Relaxed structures from a DFT study of the intrinsic stacking fault on (111) in a random zinc-blende ZnSe0.5S0.5 alloy

They can include metastable forms and reference structures, such as a clean host or a free molecule. Learned potentials proposed many of the starting structures, and made any amorphous part.

The alloy (36 S, 36 Se and 72 Zn atoms), relaxed in r2SCAN:
144
Lattice="11.7238 -6.7687 0 0 13.5375 0 -1.954 1.1281 19.1647" pbc="T T T"
Zn 7.842 -4.513 0.344
Zn -0.028 2.255 0.336
Zn 5.909 -1.169 0.358
Zn 9.695 -1.212 0.36
Zn 7.811 2.151 0.411
Zn 3.823 2.299 0.443
Zn 5.977 5.673 0.427
Zn 9.778 5.709 0.447
Zn 0 9.029 0.408
Zn 1.856 -1.066 0.477
Zn 1.959 5.553 0.465
Zn 4.004 9.102 0.483
Se 9.776 -1.155 2.82
Se 5.822 -1.126 2.81
Se 0.011 2.244 2.79
S 3.881 2.293 2.78
Se 7.813 2.262 2.847
S 1.996 5.634 2.812
S 5.876 5.648 2.774
S 9.782 5.629 2.803
Se 0.041 9.036 2.845
S 3.913 9.041 2.833
Se 7.791 8.999 2.792
S 1.924 12.42 2.818
Zn 3.809 0.076 3.536
Zn 5.783 3.434 3.532
Zn 3.939 6.777 3.497
Zn 2.009 3.422 3.578
Zn 0.078 6.721 3.636
Zn 7.832 6.687 3.558
Zn 2.028 10.21 3.625
Zn -0.014 13.478 3.598
Zn 9.754 -3.424 3.706
Zn 7.807 -0.02 3.714
Zn 9.793 3.445 3.665
Zn 5.805 10.121 3.671
S 5.865 -3.357 6.01
S 9.731 -3.362 6.042
Se 3.891 -0.02 5.979
S 7.851 -0.04 6.047
S 9.821 3.349 6.012
Se 1.94 3.4 6.016
Se 5.886 3.384 5.975
S -0.03 6.778 5.98
Se 3.903 6.789 5.952
Se 7.848 6.793 5.995
S 1.933 10.153 5.975
Se -0.016 13.524 6.045
Zn -0.078 4.564 6.742
Zn 1.885 7.928 6.706
Zn 3.881 11.192 6.745
Zn 7.798 -2.267 6.813
Zn 5.925 1.074 6.755
Zn 9.769 1.117 6.762
Zn 7.921 4.481 6.762
Zn 5.861 7.978 6.78
Zn 0.008 11.216 6.84
Zn 9.779 -5.546 6.896
Zn 1.954 1.129 6.919
Zn 3.926 4.523 6.881
S 9.772 1.118 9.123
S 9.793 -5.611 9.249
S 7.833 -2.286 9.169
Se 5.844 1.117 9.192
Se -0.02 4.487 9.176
S 3.915 4.478 9.214
Se 7.874 4.517 9.19
Se 1.939 7.909 9.152
Se 5.901 7.916 9.222
S -0.014 11.307 9.191
Se 3.865 11.287 9.183
S 1.926 1.138 9.263
Zn 5.922 -1.197 9.95
Zn 9.71 -1.09 9.917
Zn 7.88 2.209 9.946
Zn 2.001 5.606 9.938
Zn -0.077 9.066 9.909
Zn 3.84 2.272 10.037
Zn 5.829 5.59 9.971
Zn 9.837 5.709 10.014
Zn 1.877 12.449 10.011
Zn 7.903 -4.473 10.066
Zn -0.006 2.207 10.06
Zn 3.909 9.029 10.07
Se 0.012 9.078 12.34
S 7.847 -4.517 12.424
Se 5.827 -1.183 12.384
Se 9.754 -1.183 12.361
S 1.909 -1.089 12.361
S -0.007 2.222 12.416
S 3.85 2.249 12.39
Se 7.799 2.273 12.38
Se 1.982 5.608 12.373
Se 5.89 5.642 12.408
S 9.802 5.715 12.37
S 3.939 9.056 12.406
Zn 3.829 0.021 13.111
Zn 9.766 3.506 13.134
Zn -0.002 6.777 13.142
Zn 2.037 10.228 13.107
Zn 9.788 -3.475 13.243
Zn -0.002 0.006 13.191
Zn 7.799 -0.014 13.193
Zn 1.919 3.306 13.214
Zn 5.758 3.335 13.222
Zn 7.896 6.809 13.201
Zn 3.918 6.855 13.167
Zn 5.895 10.063 13.243
S -0.041 0.051 15.542
S 9.779 -3.444 15.602
Se 3.884 0.01 15.563
Se 7.791 -0.032 15.613
S 1.914 3.357 15.56
S 5.824 3.382 15.567
Se 9.75 3.45 15.561
Se 0.013 6.722 15.576
Se 3.958 6.764 15.596
S 7.841 6.803 15.561
S 5.908 10.109 15.6
Se 1.988 10.194 15.55
Zn 1.863 1.151 16.334
Zn 3.865 4.427 16.317
Zn 7.714 4.581 16.303
Zn 0.017 11.4 16.348
Zn 7.843 -2.355 16.386
Zn 4.011 -2.29 16.417
Zn 9.778 1.145 16.365
Zn 5.84 1.201 16.419
Zn -0.012 4.419 16.405
Zn 1.969 7.909 16.401
Zn 5.957 7.91 16.421
Zn 9.761 7.873 16.396
S 7.81 -2.296 18.734
S 9.739 -5.62 18.762
S 3.968 -2.265 18.767
Se 1.924 1.133 18.778
S 5.857 1.089 18.763
Se 9.757 1.085 18.797
S -0.04 4.489 18.765
Se 3.895 4.497 18.766
Se 7.783 4.542 18.752
Se 1.981 7.914 18.839
S 5.917 7.923 18.777
Se 0.034 11.324 18.788

The alloy (36 S, 36 Se and 72 Zn atoms), relaxed in r2SCAN:
144
Lattice="11.7238 -6.7687 0 0 13.5375 0 0 -2.2562 19.1657" pbc="T T T"
Zn 11.704 -4.52 0.349
Zn 7.848 -4.517 0.357
Zn 5.901 -1.163 0.4
Zn 9.704 -1.211 0.353
Zn 1.847 -1.059 0.398
Zn 1.967 5.545 0.392
Zn 9.771 5.73 0.36
Zn 7.803 2.166 0.459
Zn 3.824 2.296 0.472
Zn 5.975 5.687 0.462
Zn 0 9.016 0.49
Zn 3.996 9.087 0.466
Se 7.779 -4.51 2.808
Se 1.949 -1.128 2.833
S 5.847 -1.107 2.751
Se 9.753 -1.123 2.809
Se 0.018 2.245 2.811
S 7.802 2.241 2.794
S 3.932 2.275 2.814
Se 2.001 5.634 2.833
S 5.878 5.644 2.82
Se 9.747 5.625 2.804
S 0.009 8.999 2.834
S 3.912 9.034 2.812
Zn 3.975 0.045 3.543
Zn 7.732 0.027 3.548
Zn 9.77 3.299 3.545
Zn 5.881 3.393 3.51
Zn 5.779 -3.306 3.556
Zn 3.993 6.817 3.607
Zn 1.955 10.083 3.582
Zn 11.698 -6.786 3.726
Zn 9.764 -3.395 3.698
Zn 2.027 3.344 3.672
Zn 7.756 6.737 3.673
Zn 0.017 6.804 3.654
Se 5.851 -3.404 5.99
S 9.807 -3.424 6.036
Se 3.904 0.016 5.995
Se 7.843 -0.007 5.983
S 1.923 3.393 6.003
Se 5.855 3.405 5.962
Se 9.798 3.41 5.987
S 0.05 6.724 6.003
S 3.886 6.765 5.963
S 7.817 6.797 6.011
Se 1.944 10.137 6.037
S 11.683 -6.74 6.056
Zn 1.887 1.172 6.743
Zn 3.841 4.548 6.713
Zn 5.83 7.805 6.743
Zn 9.747 -5.647 6.816
Zn 7.886 -2.315 6.763
Zn 11.718 -2.268 6.771
Zn 9.88 1.098 6.755
Zn 7.816 4.595 6.782
Zn 1.961 7.828 6.83
Zn 3.908 -2.25 6.915
Zn 5.88 1.135 6.882
Zn 0.011 11.371 6.886
S -0.001 4.506 9.129
S 9.785 -5.668 9.171
Se 7.8 -2.267 9.198
Se 1.935 1.101 9.177
S 5.868 1.093 9.214
Se 9.83 1.134 9.184
Se 3.892 4.527 9.158
Se 7.854 4.533 9.224
S 1.939 7.923 9.184
Se 5.818 7.903 9.182
S 0.024 11.312 9.242
S 3.881 -2.244 9.26
Zn 11.664 -4.473 9.916
Zn 3.954 2.222 9.937
Zn 1.876 5.685 9.911
Zn 7.875 -4.582 9.952
Zn 9.832 -1.171 9.952
Zn 5.794 -1.112 10.039
Zn 7.784 2.204 9.967
Zn 0.069 9.095 10.009
Zn 3.83 9.065 10.006
Zn 1.949 -1.179 10.059
Zn 5.863 5.646 10.074
Zn 9.858 5.679 10.064
Se 1.968 5.694 12.342
Se 7.783 -4.568 12.385
Se 11.706 -4.563 12.359
S 1.949 -1.164 12.416
S 5.807 -1.138 12.393
Se 9.75 -1.112 12.386
Se 3.933 2.222 12.371
Se 7.845 2.253 12.404
S 9.8 5.633 12.423
S 5.894 5.67 12.409
S 0.034 9.102 12.366
S 3.867 9.064 12.357
Zn 5.786 -3.365 13.113
Zn 11.72 0.125 13.126
Zn 1.951 3.393 13.145
Zn 3.993 6.846 13.109
Zn 9.751 -3.398 13.202
Zn 0.018 -0.087 13.231
Zn 3.876 -0.078 13.213
Zn 7.711 -0.05 13.233
Zn 9.848 3.42 13.201
Zn 5.873 3.464 13.159
Zn 7.85 6.68 13.244
Zn 1.956 10.157 13.191
S 1.919 10.2 15.542
Se 5.845 -3.373 15.566
Se 9.739 -3.414 15.624
S 0.007 -0.05 15.586
S 3.876 -0.025 15.56
S 7.775 -0.003 15.581
Se 11.699 0.069 15.551
Se 1.962 3.338 15.579
Se 5.912 3.372 15.586
S 9.788 3.412 15.562
S 7.86 6.733 15.601
Se 3.944 6.816 15.553
Zn 3.827 -2.231 16.33
Zn 5.821 1.044 16.339
Zn 9.668 1.188 16.319
Zn 1.962 8.007 16.35
Zn 9.798 -5.739 16.393
Zn 7.79 -2.181 16.444
Zn 1.945 1.026 16.398
Zn 0.004 4.539 16.361
Zn 3.929 4.526 16.383
Zn 7.899 4.532 16.406
Zn 11.715 4.497 16.361
Zn 5.965 7.87 16.434
S 9.77 -5.683 18.744
S 11.69 4.55 18.717
S 7.805 -2.286 18.792
Se 11.709 -2.286 18.792
Se 3.891 -2.244 18.772
S 1.921 1.085 18.757
Se 5.847 1.123 18.794
Se 9.743 1.14 18.772
Se 3.948 4.525 18.816
S 7.847 4.55 18.757
Se 1.968 7.919 18.792
S 5.922 7.898 18.788

The alloy (36 S, 36 Se and 72 Zn atoms), relaxed in r2SCAN:
144
Lattice="11.7238 -6.7687 0 0 13.5375 0 1.954 1.1281 19.1645" pbc="T T T"
Zn 11.702 -4.51 0.33
Zn 5.902 -1.17 0.429
Zn 9.698 -1.205 0.354
Zn 3.814 2.295 0.394
Zn 11.729 2.254 0.411
Zn 1.962 5.54 0.401
Zn 5.969 5.678 0.446
Zn 9.776 5.724 0.424
Zn 7.847 9.031 0.441
Zn 4.008 9.093 0.394
Zn 7.795 2.169 0.451
Zn 1.865 12.462 0.482
Se 11.695 -4.535 2.784
S 5.853 -1.141 2.787
Se 9.717 -1.139 2.809
Se 3.911 2.25 2.83
S 7.801 2.265 2.786
Se 1.983 5.612 2.848
S 5.926 5.653 2.8
S 9.762 5.657 2.769
Se 3.959 9.048 2.834
S 7.81 9.025 2.804
S 1.943 12.4 2.826
Se 11.72 2.279 2.85
Zn 9.686 3.439 3.532
Zn 7.846 6.786 3.525
Zn 3.907 -0.078 3.567
Zn 7.715 0.056 3.558
Zn 5.932 3.43 3.552
Zn 4.008 6.735 3.636
Zn 11.717 6.695 3.565
Zn 5.946 10.204 3.632
Zn 9.698 -3.43 3.658
Zn 11.712 -0.018 3.687
Zn 1.927 3.343 3.73
Zn 1.98 10.215 3.672
S 9.77 -3.361 6.001
Se 3.898 -0.019 6.027
Se 7.798 -0.023 5.992
S 11.758 -0.04 6.03
Se 5.854 3.405 6
Se 9.793 3.387 5.975
S 3.885 6.783 5.98
Se 7.813 6.793 5.971
Se 11.751 6.794 6
S 2.01 10.115 6.016
S 5.846 10.152 5.979
S 1.912 3.406 6.058
Zn 9.836 1.075 6.75
Zn 3.836 4.565 6.736
Zn 5.793 7.931 6.717
Zn 7.793 -2.348 6.75
Zn 11.699 -2.264 6.809
Zn 11.831 4.48 6.76
Zn 1.952 7.881 6.758
Zn 9.771 7.983 6.791
Zn 3.92 11.218 6.84
Zn 5.857 1.135 6.914
Zn 1.969 1.215 6.891
Zn 7.833 4.521 6.886
S 1.954 7.886 9.12
Se 7.773 -2.251 9.187
S 11.737 -2.286 9.166
Se 9.751 1.116 9.188
S 1.977 1.157 9.245
Se 3.887 4.488 9.172
S 7.822 4.477 9.217
Se 11.783 4.515 9.189
Se 5.845 7.91 9.16
Se 9.807 7.916 9.23
S 3.892 11.309 9.191
S 5.831 1.14 9.259
Zn 11.786 2.207 9.945
Zn 5.908 5.604 9.94
Zn 1.891 5.677 9.914
Zn 3.828 9.068 9.909
Zn 9.83 -1.196 9.951
Zn 5.784 -1.086 10.009
Zn 7.748 2.27 10.035
Zn 9.739 5.586 9.972
Zn 2.02 12.479 10.014
Zn 11.812 -4.473 10.064
Zn 3.901 2.209 10.057
Zn 7.815 9.029 10.076
Se 3.923 9.084 12.34
S 11.754 -4.52 12.423
Se 9.737 -1.184 12.385
S 5.819 -1.086 12.36
S 3.901 2.226 12.414
S 7.761 2.246 12.389
Se 11.707 2.269 12.38
Se 1.935 5.587 12.358
Se 5.893 5.606 12.374
Se 9.803 5.637 12.409
S 7.849 9.056 12.41
S 1.984 12.487 12.371
Zn 7.74 0.02 13.113
Zn 3.905 6.779 13.129
Zn 5.948 10.233 13.112
Zn 1.948 10.277 13.128
Zn 9.805 -3.475 13.245
Zn 3.907 0.01 13.186
Zn 11.705 -0.016 13.203
Zn 1.969 3.295 13.239
Zn 5.83 3.303 13.213
Zn 9.669 3.33 13.226
Zn 11.802 6.809 13.21
Zn 7.833 6.852 13.162
S 3.867 0.054 15.536
S 9.817 -3.427 15.602
Se 7.798 0.009 15.566
Se 11.687 -0.034 15.625
S 1.952 3.324 15.597
S 5.828 3.35 15.559
S 9.732 3.377 15.572
Se 3.916 6.723 15.561
Se 7.877 6.763 15.59
S 11.743 6.805 15.575
Se 1.925 10.222 15.554
Se 5.904 10.201 15.556
Zn 5.777 1.14 16.335
Zn 7.777 4.429 16.316
Zn 11.615 4.58 16.314
Zn 1.956 7.917 16.35
Zn 3.918 11.401 16.332
Zn 11.744 -2.357 16.404
Zn 7.934 -2.283 16.434
Zn 1.947 1.104 16.395
Zn 9.74 1.204 16.448
Zn 3.892 4.413 16.374
Zn 5.882 7.903 16.371
Zn 9.86 7.922 16.439
S 3.862 4.478 18.727
S 7.905 -2.253 18.788
S 11.708 -2.3 18.757
S 1.934 1.149 18.76
Se 5.841 1.115 18.78
S 9.75 1.099 18.797
Se 7.805 4.508 18.765
Se 11.684 4.539 18.765
Se 1.938 7.857 18.78
Se 5.896 7.899 18.803
S 9.814 7.947 18.8
Se 3.931 11.323 18.768

The alloy (36 S, 36 Se and 72 Zn atoms), relaxed in r2SCAN:
144
Lattice="11.7238 -6.7687 0 0 13.5375 0 0 -2.2562 19.1651" pbc="T T T"
Zn 9.777 -5.638 0.347
Zn 11.704 -2.358 0.346
Zn 7.866 -2.277 0.315
Zn 4.016 -2.305 0.426
Zn 1.88 1.14 0.371
Zn 5.924 1.082 0.433
Zn 9.695 1.115 0.368
Zn 11.721 4.63 0.443
Zn 1.936 7.908 0.415
Zn 5.949 7.921 0.445
Zn 3.807 4.447 0.464
Zn 7.783 4.629 0.451
Se 9.751 -5.68 2.803
S 3.931 -2.271 2.772
Se 7.799 -2.273 2.769
Se 1.973 1.109 2.817
S 5.865 1.136 2.771
Se 9.756 1.181 2.806
Se 0.014 4.5 2.805
S 3.92 4.497 2.816
S 7.779 4.548 2.797
Se 1.979 7.928 2.847
S 5.857 7.859 2.803
S 0.011 11.326 2.791
Zn 4.005 -0.059 3.537
Zn 5.868 3.366 3.508
Zn 9.765 3.515 3.538
Zn 5.793 -3.452 3.551
Zn 7.75 0.037 3.576
Zn 3.963 6.719 3.609
Zn 7.742 6.741 3.638
Zn 1.96 10.263 3.573
Zn 11.722 -6.823 3.684
Zn 9.768 -3.405 3.692
Zn 11.722 0.013 3.682
Zn 2.023 3.407 3.667
S 11.69 -6.738 6.025
Se 5.849 -3.434 5.993
S 9.807 -3.425 6.032
Se 3.911 -0.002 5.992
Se 7.851 -0.014 6.007
S 1.921 3.406 6.004
Se 5.855 3.393 5.966
Se 9.806 3.451 5.987
S 0.044 6.725 6.025
S 3.879 6.74 5.968
S 7.811 6.793 5.988
Se 1.942 10.172 6.034
Zn 9.878 1.126 6.746
Zn 1.893 1.173 6.719
Zn 3.842 4.533 6.736
Zn 5.826 7.781 6.748
Zn 9.748 -5.655 6.794
Zn 7.88 -2.331 6.765
Zn 11.714 -2.269 6.784
Zn 7.81 4.6 6.786
Zn 1.963 7.844 6.809
Zn 3.918 -2.258 6.928
Zn 5.88 1.125 6.887
Zn 0.016 11.396 6.908
S 11.721 -2.264 9.137
S 9.787 -5.673 9.153
Se 7.798 -2.273 9.199
Se 1.937 1.099 9.16
S 5.867 1.09 9.219
Se 9.829 1.143 9.18
Se 3.891 4.522 9.174
Se 7.85 4.533 9.226
S 1.94 7.929 9.171
Se 5.818 7.893 9.185
S 3.886 -2.249 9.269
S 0.026 11.316 9.254
Zn 7.878 -4.59 9.945
Zn 11.665 -4.481 9.907
Zn 9.828 -1.165 9.945
Zn 3.951 2.214 9.944
Zn 1.874 5.692 9.908
Zn 5.797 -1.115 10.046
Zn 7.782 2.205 9.97
Zn 0.071 9.095 10.009
Zn 3.831 9.059 10.009
Zn 1.955 -1.175 10.058
Zn 5.862 5.642 10.086
Zn 9.855 5.682 10.062
Se 1.964 5.701 12.341
Se 7.784 -4.572 12.378
Se 11.707 -4.566 12.35
S 1.952 -1.16 12.414
S 5.808 -1.138 12.399
Se 9.749 -1.107 12.381
Se 3.935 2.22 12.378
Se 7.844 2.257 12.408
S 9.801 5.638 12.419
S 5.893 5.671 12.419
S 0.033 9.103 12.366
S 3.866 9.061 12.36
Zn 5.788 -3.369 13.11
Zn 11.715 0.127 13.133
Zn 1.949 3.395 13.135
Zn 3.989 6.844 13.118
Zn 9.752 -3.398 13.19
Zn 0.02 -0.088 13.23
Zn 3.876 -0.08 13.22
Zn 7.713 -0.046 13.233
Zn 9.848 3.427 13.198
Zn 5.872 3.465 13.169
Zn 7.852 6.679 13.247
Zn 1.956 10.16 13.187
S 1.92 10.204 15.537
Se 5.851 -3.389 15.562
Se 9.736 -3.419 15.612
S 0.012 -0.056 15.587
S 3.875 -0.035 15.567
S 7.776 0.004 15.581
Se 11.69 0.076 15.56
Se 1.958 3.332 15.569
Se 5.91 3.373 15.597
S 9.788 3.428 15.56
S 7.865 6.728 15.602
Se 3.939 6.807 15.562
Zn 3.839 -2.249 16.323
Zn 11.722 -2.233 16.34
Zn 5.817 1.042 16.334
Zn 9.66 1.214 16.314
Zn 1.961 8.015 16.339
Zn 9.805 -5.742 16.382
Zn 7.791 -2.178 16.424
Zn 1.943 1.026 16.393
Zn 3.916 4.513 16.386
Zn 7.897 4.534 16.418
Zn 11.718 4.494 16.37
Zn 5.968 7.852 16.43
S 9.774 -5.686 18.728
S 1.923 1.088 18.749
S 11.701 4.546 18.727
Se 3.903 -2.265 18.761
S 7.806 -2.286 18.763
Se 11.697 -2.289 18.763
Se 5.843 1.123 18.783
Se 9.738 1.188 18.762
Se 3.937 4.502 18.815
S 7.843 4.556 18.77
Se 1.963 7.948 18.774
S 5.93 7.871 18.779

The alloy (36 S, 36 Se and 72 Zn atoms), relaxed in r2SCAN:
144
Lattice="11.7238 -6.7687 0 0 13.5375 0 1.954 1.1281 19.1653" pbc="T T T"
Zn 11.706 -2.359 0.345
Zn 7.856 -2.28 0.326
Zn 1.891 1.144 0.344
Zn 9.777 7.904 0.321
Zn 5.921 1.08 0.439
Zn 9.691 1.109 0.367
Zn 7.781 4.62 0.426
Zn 11.728 4.618 0.449
Zn 1.933 7.909 0.426
Zn 5.942 7.932 0.444
Zn 3.807 4.446 0.473
Zn 4.016 11.23 0.464
Se 7.78 -2.277 2.785
Se 11.746 -2.273 2.807
Se 1.999 1.127 2.783
S 5.858 1.138 2.778
Se 9.746 1.168 2.803
S 3.922 4.498 2.829
S 7.779 4.531 2.769
S 11.745 4.536 2.799
S 5.846 7.881 2.801
Se 9.752 7.871 2.767
S 3.932 11.267 2.819
Se 1.972 7.927 2.859
Zn 5.873 3.367 3.519
Zn 9.756 3.505 3.525
Zn 3.997 -0.044 3.563
Zn 7.737 0.036 3.586
Zn 3.965 6.722 3.609
Zn 7.741 6.731 3.552
Zn 11.744 6.73 3.588
Zn 5.792 10.087 3.631
Zn 1.968 10.248 3.632
Zn 9.766 -3.397 3.68
Zn 11.711 0.007 3.684
Zn 2.025 3.401 3.686
S 9.775 -3.357 6.018
Se 3.912 -0.008 6.025
Se 7.804 -0.037 6.018
S 11.758 -0.035 6.028
S 1.934 3.423 6.027
Se 5.856 3.385 5.98
Se 9.814 3.394 5.972
S 3.874 6.777 5.966
Se 7.796 6.783 5.995
Se 11.761 6.813 6.021
S 2.001 10.131 5.991
S 5.809 10.123 5.981
Zn 7.771 -2.372 6.739
Zn 3.852 4.564 6.734
Zn 1.951 7.895 6.746
Zn 5.773 7.912 6.74
Zn 11.714 -2.261 6.802
Zn 9.841 1.079 6.754
Zn 11.838 4.495 6.771
Zn 9.765 7.981 6.794
Zn 3.905 11.224 6.837
Zn 5.865 1.131 6.93
Zn 1.986 1.238 6.883
Zn 7.834 4.503 6.878
S 1.956 7.893 9.111
Se 7.768 -2.26 9.18
S 11.746 -2.284 9.157
Se 9.756 1.119 9.192
S 1.984 1.165 9.239
Se 3.894 4.488 9.168
S 7.823 4.469 9.212
Se 11.786 4.52 9.196
Se 5.84 7.906 9.178
Se 9.804 7.916 9.234
S 3.89 11.312 9.188
S 5.837 1.14 9.27
Zn 9.829 -1.201 9.934
Zn 11.79 2.21 9.948
Zn 5.912 5.598 9.945
Zn 1.898 5.683 9.904
Zn 3.823 9.073 9.913
Zn 5.785 -1.091 10.01
Zn 7.753 2.268 10.045
Zn 9.735 5.585 9.971
Zn 2.022 12.487 10.014
Zn 11.814 -4.471 10.058
Zn 3.906 2.211 10.061
Zn 7.813 9.027 10.085
Se 1.937 5.589 12.348
Se 3.917 9.083 12.345
S 11.754 -4.516 12.417
Se 9.738 -1.188 12.37
S 5.819 -1.093 12.361
S 3.903 2.223 12.415
S 7.763 2.244 12.398
Se 11.706 2.273 12.383
Se 5.89 5.601 12.378
Se 9.796 5.638 12.409
S 7.844 9.053 12.419
S 1.985 12.489 12.37
Zn 7.744 0.012 13.108
Zn 3.904 6.777 13.135
Zn 5.942 10.228 13.119
Zn 1.946 10.282 13.135
Zn 9.804 -3.473 13.243
Zn 3.909 0.006 13.189
Zn 11.705 -0.016 13.191
Zn 1.972 3.297 13.231
Zn 5.83 3.3 13.219
Zn 9.668 3.334 13.234
Zn 7.825 6.848 13.17
Zn 11.799 6.812 13.199
S 3.876 0.05 15.539
S 9.817 -3.422 15.6
Se 7.809 -0.005 15.559
Se 11.692 -0.03 15.612
S 1.964 3.329 15.588
S 5.828 3.345 15.566
S 9.731 3.387 15.581
Se 3.913 6.719 15.568
Se 7.861 6.757 15.598
S 11.74 6.814 15.56
Se 1.926 10.231 15.562
Se 5.894 10.19 15.564
Zn 5.797 1.13 16.324
Zn 7.769 4.424 16.33
Zn 11.617 4.598 16.311
Zn 1.955 7.922 16.342
Zn 3.92 11.4 16.346
Zn 11.757 -2.353 16.379
Zn 7.92 -2.298 16.432
Zn 1.949 1.108 16.37
Zn 9.746 1.206 16.427
Zn 3.898 4.413 16.387
Zn 5.869 7.897 16.392
Zn 9.848 7.921 16.415
S 11.724 -2.293 18.725
S 1.935 1.154 18.725
S 3.879 4.478 18.741
S 7.876 -2.277 18.783
Se 5.863 1.107 18.762
S 9.756 1.094 18.767
Se 7.789 4.501 18.778
Se 11.697 4.566 18.758
Se 1.929 7.864 18.766
Se 5.887 7.885 18.823
S 9.788 7.941 18.765
Se 3.926 11.331 18.783

The alloy (36 S, 36 Se and 72 Zn atoms), relaxed in r2SCAN:
144
Lattice="11.7238 -6.7687 0 0 13.5375 0 -1.954 1.1281 19.1646" pbc="T T T"
Zn 9.782 -5.632 0.319
Zn 7.86 -2.272 0.336
Zn 1.886 1.133 0.33
Zn -0.023 4.412 0.344
Zn 9.683 1.115 0.392
Zn 3.816 4.441 0.421
Zn 1.93 7.912 0.414
Zn 5.953 7.936 0.427
Zn 4.016 -2.313 0.464
Zn 5.932 1.075 0.462
Zn 7.796 4.619 0.456
Zn -0.007 11.385 0.463
Se 7.785 -2.261 2.8
Se 1.981 1.104 2.765
S 5.879 1.122 2.805
Se 9.724 1.181 2.834
Se 0.012 4.497 2.803
S 3.941 4.489 2.765
S 7.802 4.534 2.805
Se 1.969 7.925 2.845
S 5.864 7.891 2.779
Se 9.763 7.878 2.766
S 3.928 11.246 2.818
S -0.005 11.304 2.817
Zn 3.987 -0.054 3.529
Zn 5.872 3.372 3.501
Zn 3.984 6.708 3.525
Zn 2.049 3.398 3.596
Zn 9.766 3.496 3.628
Zn 7.751 6.752 3.557
Zn 5.806 10.086 3.632
Zn 1.943 10.249 3.621
Zn 0.008 13.495 3.622
Zn 9.758 -3.402 3.694
Zn 7.75 0.024 3.682
Zn -0.024 6.784 3.668
S 5.858 -3.371 5.984
S 9.731 -3.352 6.033
Se 3.917 -0.044 5.98
S 7.842 -0.036 6.025
Se 1.954 3.397 6.031
Se 5.907 3.368 5.956
S 9.817 3.364 5.988
S -0.053 6.789 6.007
Se 3.908 6.775 5.978
Se 7.84 6.812 5.998
S 1.909 10.158 5.976
Se -0.01 13.536 6.064
Zn -0.075 4.564 6.741
Zn 1.879 7.929 6.702
Zn 3.878 11.174 6.741
Zn 7.786 -2.265 6.791
Zn 5.931 1.069 6.772
Zn 9.747 1.135 6.764
Zn 7.922 4.494 6.752
Zn 5.857 7.981 6.799
Zn -0.006 11.223 6.848
Zn 9.777 -5.532 6.897
Zn 1.978 1.121 6.916
Zn 3.95 4.507 6.887
S 9.762 1.128 9.123
S 9.792 -5.604 9.248
S 7.83 -2.284 9.15
Se 5.845 1.119 9.202
Se -0.021 4.488 9.175
S 3.921 4.473 9.218
Se 7.874 4.524 9.183
Se 1.935 7.909 9.152
Se 5.896 7.92 9.235
S -0.02 11.309 9.196
Se 3.863 11.279 9.18
S 1.934 1.134 9.263
Zn 5.92 -1.202 9.942
Zn 9.705 -1.086 9.905
Zn 2.003 5.604 9.934
Zn -0.08 9.066 9.91
Zn 7.876 2.22 9.953
Zn 3.842 2.27 10.047
Zn 5.831 5.59 9.973
Zn 9.834 5.715 10.015
Zn 1.878 12.445 10.01
Zn 7.902 -4.466 10.063
Zn 0 2.206 10.055
Zn 3.9 9.027 10.082
Se 9.751 -1.18 12.349
Se 0.012 9.081 12.343
S 7.846 -4.515 12.42
Se 5.832 -1.189 12.376
S 1.914 -1.092 12.36
S -0.002 2.223 12.412
S 3.856 2.245 12.399
Se 7.8 2.276 12.387
Se 1.981 5.603 12.371
Se 5.891 5.639 12.41
S 9.803 5.72 12.371
S 3.936 9.053 12.416
Zn 3.837 0.014 13.109
Zn 9.766 3.512 13.136
Zn -0.005 6.776 13.134
Zn 2.035 10.229 13.118
Zn 9.789 -3.473 13.228
Zn 0.005 0.007 13.188
Zn 7.797 -0.014 13.193
Zn 1.923 3.303 13.218
Zn 5.761 3.336 13.234
Zn 3.917 6.847 13.168
Zn 7.893 6.811 13.199
Zn 5.894 10.062 13.245
S -0.029 0.054 15.539
S 9.776 -3.442 15.584
Se 3.903 -0.002 15.559
Se 7.782 -0.031 15.614
S 1.922 3.348 15.567
S 5.826 3.386 15.58
Se 9.742 3.464 15.564
Se -0.001 6.721 15.568
Se 3.952 6.754 15.596
S 7.831 6.811 15.56
S 5.907 10.111 15.602
Se 1.985 10.197 15.563
Zn 1.893 1.133 16.327
Zn 9.765 1.156 16.347
Zn 3.867 4.421 16.332
Zn 7.709 4.597 16.315
Zn 0.01 11.405 16.348
Zn 7.846 -2.354 16.378
Zn 4.013 -2.295 16.431
Zn 5.838 1.207 16.431
Zn -0.014 4.412 16.38
Zn 1.96 7.901 16.38
Zn 5.939 7.915 16.416
Zn 9.763 7.874 16.365
S 9.746 -5.623 18.719
S 7.813 -2.292 18.724
S -0.036 4.473 18.731
S 3.976 -2.27 18.781
Se 1.965 1.107 18.767
S 5.853 1.096 18.772
Se 9.735 1.1 18.772
Se 3.903 4.493 18.781
Se 7.79 4.563 18.763
Se 1.982 7.893 18.809
S 5.888 7.933 18.768
Se 0.012 11.338 18.786
